Relaxed crystal structures

MgZr3 (Pm-3m), relaxed in r2SCAN:
{"group": "Pm-3m", "cell": {"a": 4.479}, "sites": [["Mg", "1a", 0, 0, 0], ["Zr", "3c", 0, 0.5, 0.5]]}

Th3Sn (Pm-3m), relaxed in r2SCAN:
{"group": "Pm-3m", "cell": {"a": 4.941}, "sites": [["Sn", "1a", 0, 0, 0], ["Th", "3c", 0, 0.5, 0.5]]}

Zr3Ga (Pm-3m), relaxed in r2SCAN:
{"group": "Pm-3m", "cell": {"a": 4.343}, "sites": [["Ga", "1a", 0, 0, 0], ["Zr", "3c", 0, 0.5, 0.5]]}

La3Hg (Pm-3m), relaxed in r2SCAN:
{"group": "Pm-3m", "cell": {"a": 5.019}, "sites": [["Hg", "1a", 0, 0, 0], ["La", "3c", 0, 0.5, 0.5]]}

In (Fm-3m), relaxed in r2SCAN:
{"group": "Fm-3m", "cell": {"a": 4.717}, "sites": [["In", "4a", 0, 0, 0]]}

Zr3Ga (Pm-3m), relaxed in PBEsol:
{"group": "Pm-3m", "cell": {"a": 4.293}, "sites": [["Ga", "1a", 0, 0, 0], ["Zr", "3c", 0, 0.5, 0.5]]}

Th3Pb (Pm-3m), relaxed in r2SCAN:
{"group": "Pm-3m", "cell": {"a": 4.978}, "sites": [["Th", "3c", 0, 0.5, 0.5], ["Pb", "1a", 0, 0, 0]]}

La3Cd (Pm-3m), relaxed in r2SCAN:
{"group": "Pm-3m", "cell": {"a": 5.068}, "sites": [["La", "3c", 0, 0.5, 0.5], ["Cd", "1a", 0, 0, 0]]}
